Relaxed surfaces of CuIr2Ru2 (P-3m1)

Miller indices refer to the conventional cell with roughly a = 2.7 Å, c = 10.7 Å. A slab's termination, or an adsorbate's site, needn't be the most stable one. Unless it was free, the lattice is the bulk crystal's, which may come from another functional.

A (0001) slab (CuIr2Ru2), relaxed in r2SCAN with the first atom held:
5
Lattice="2.703 0 0 -1.3515 2.3408 0 0 0 22.9519" pbc="T T F"
Ru 0 1.561 11.443
Ir 0 1.561 7.228
Ru 1.351 0.78 9.361
Ir 1.351 0.78 13.599
Cu 0 0 15.713

A (0001) slab with H2O added as an adsorbate (Cu7H2Ir14ORu14), relaxed in r2SCAN with the first 21 atoms held:
38
Lattice="-1.3515 7.0225 0 -6.7574 2.3408 0 0 0 22.9519" pbc="T T F"
Ir -2.703 1.561 5.978
Ir -6.757 3.901 5.978
Ir -4.054 3.901 5.978
Ir -1.351 3.901 5.978
Ir -5.406 6.242 5.978
Ir -2.703 6.242 5.978
Ir -6.757 8.583 5.978
Ru -1.351 0.78 8.111
Ru -5.406 3.121 8.111
Ru -2.703 3.121 8.111
Ru -6.757 5.462 8.111
Ru -4.054 5.462 8.111
Ru -1.351 5.462 8.111
Ru -5.406 7.803 8.111
Ru -2.703 1.561 10.193
Ru -6.757 3.901 10.193
Ru -4.054 3.901 10.193
Ru -1.351 3.901 10.193
Ru -5.406 6.242 10.193
Ru -2.703 6.242 10.193
Ru -6.757 8.583 10.193
Ir -5.412 3.122 12.337
Ir -4.056 5.462 12.321
Ir -1.352 5.456 12.335
Ir -5.402 7.806 12.337
Ir -1.352 0.784 12.363
Ir -2.701 3.12 12.363
Ir -6.761 5.46 12.369
Cu -4.092 6.981 14.448
Cu -4.098 2.335 14.452
Cu -1.333 2.346 14.519
Cu -5.349 4.663 14.456
Cu -2.717 4.737 14.45
Cu -6.741 7.067 14.457
Cu -8.092 9.329 14.455
O -1.488 2.305 16.663
H -1.819 1.414 16.844
H -2.236 2.893 16.841

A (0001) slab with H2O added as an adsorbate (Cu7H2Ir14ORu14), relaxed in r2SCAN with the first 21 atoms held:
38
Lattice="-1.3515 7.0225 0 -6.7574 2.3408 0 0 0 22.9519" pbc="T T F"
Cu 0 0 5.989
Cu -4.054 2.341 5.989
Cu -1.351 2.341 5.989
Cu -5.406 4.682 5.989
Cu -2.703 4.682 5.989
Cu -6.757 7.022 5.989
Cu -4.054 7.022 5.989
Ir -1.351 0.78 8.103
Ir -5.406 3.121 8.103
Ir -2.703 3.121 8.103
Ir -6.757 5.462 8.103
Ir -4.054 5.462 8.103
Ir -1.351 5.462 8.103
Ir -5.406 7.803 8.103
Ru -2.703 1.561 10.259
Ru -6.757 3.901 10.259
Ru -4.054 3.901 10.259
Ru -1.351 3.901 10.259
Ru -5.406 6.242 10.259
Ru -2.703 6.242 10.259
Ru -6.757 8.583 10.259
Ru -2.704 3.122 12.339
Ru -4.054 5.462 12.339
Ru -1.352 5.461 12.34
Ru -5.405 7.803 12.337
Ru -1.357 0.782 12.352
Ru -5.403 3.116 12.351
Ru -6.754 5.467 12.354
Ir -2.716 1.563 14.469
Ir -6.757 3.908 14.503
Ir -4.041 3.904 14.469
Ir -1.36 3.914 14.467
Ir -2.71 6.231 14.468
Ir -5.398 6.254 14.467
Ir -6.751 8.571 14.468
O -6.761 3.831 16.845
H -0.802 0.961 16.987
H -6.023 3.22 16.989

A (0001) slab with NH3 added as an adsorbate (Cu7H3Ir14NRu14), relaxed in r2SCAN with the first 21 atoms held:
39
Lattice="-1.3515 7.0225 0 -6.7574 2.3408 0 0 0 22.9519" pbc="T T F"
Cu 0 0 5.989
Cu -4.054 2.341 5.989
Cu -1.351 2.341 5.989
Cu -5.406 4.682 5.989
Cu -2.703 4.682 5.989
Cu -6.757 7.022 5.989
Cu -4.054 7.022 5.989
Ir -1.351 0.78 8.103
Ir -5.406 3.121 8.103
Ir -2.703 3.121 8.103
Ir -6.757 5.462 8.103
Ir -4.054 5.462 8.103
Ir -1.351 5.462 8.103
Ir -5.406 7.803 8.103
Ru -2.703 1.561 10.259
Ru -6.757 3.901 10.259
Ru -4.054 3.901 10.259
Ru -1.351 3.901 10.259
Ru -5.406 6.242 10.259
Ru -2.703 6.242 10.259
Ru -6.757 8.583 10.259
Ru -1.361 0.78 12.349
Ru -5.401 3.113 12.349
Ru -2.7 3.122 12.338
Ru -6.753 5.47 12.349
Ru -4.055 5.459 12.338
Ru -1.354 5.464 12.338
Ru -5.406 7.803 12.339
Ir -2.72 1.563 14.467
Ir -6.757 3.901 14.526
Ir -4.036 3.902 14.466
Ir -1.361 3.917 14.466
Ir -2.712 6.226 14.466
Ir -5.396 6.256 14.467
Ir -6.751 8.567 14.467
N -6.757 3.901 16.698
H -0.801 1.034 17.03
H -5.901 3.471 17.03
H -6.813 4.858 17.03

A (0001) slab with NH3 added as an adsorbate (Cu7H3Ir14NRu14), relaxed in r2SCAN with the first 21 atoms held:
39
Lattice="-1.3515 7.0225 0 -6.7574 2.3408 0 0 0 22.9519" pbc="T T F"
Ir -2.703 1.561 5.978
Ir -6.757 3.901 5.978
Ir -4.054 3.901 5.978
Ir -1.351 3.901 5.978
Ir -5.406 6.242 5.978
Ir -2.703 6.242 5.978
Ir -6.757 8.583 5.978
Ru -1.351 0.78 8.111
Ru -5.406 3.121 8.111
Ru -2.703 3.121 8.111
Ru -6.757 5.462 8.111
Ru -4.054 5.462 8.111
Ru -1.351 5.462 8.111
Ru -5.406 7.803 8.111
Ru -2.703 1.561 10.193
Ru -6.757 3.901 10.193
Ru -4.054 3.901 10.193
Ru -1.351 3.901 10.193
Ru -5.406 6.242 10.193
Ru -2.703 6.242 10.193
Ru -6.757 8.583 10.193
Ir -5.406 3.121 12.318
Ir -2.702 3.114 12.334
Ir -6.751 5.467 12.334
Ir -1.358 5.465 12.334
Ir -1.356 0.778 12.373
Ir -4.055 5.468 12.373
Ir -5.401 7.801 12.372
Cu -6.686 2.318 14.452
Cu -4.07 2.414 14.452
Cu -1.329 2.394 14.454
Cu -5.461 4.632 14.452
Cu -2.668 4.636 14.455
Cu -6.813 7.016 14.454
Cu -4.054 7.023 14.549
N -4.054 7.023 16.592
H -4.048 6.072 16.946
H -4.881 7.494 16.944
H -3.233 7.503 16.945
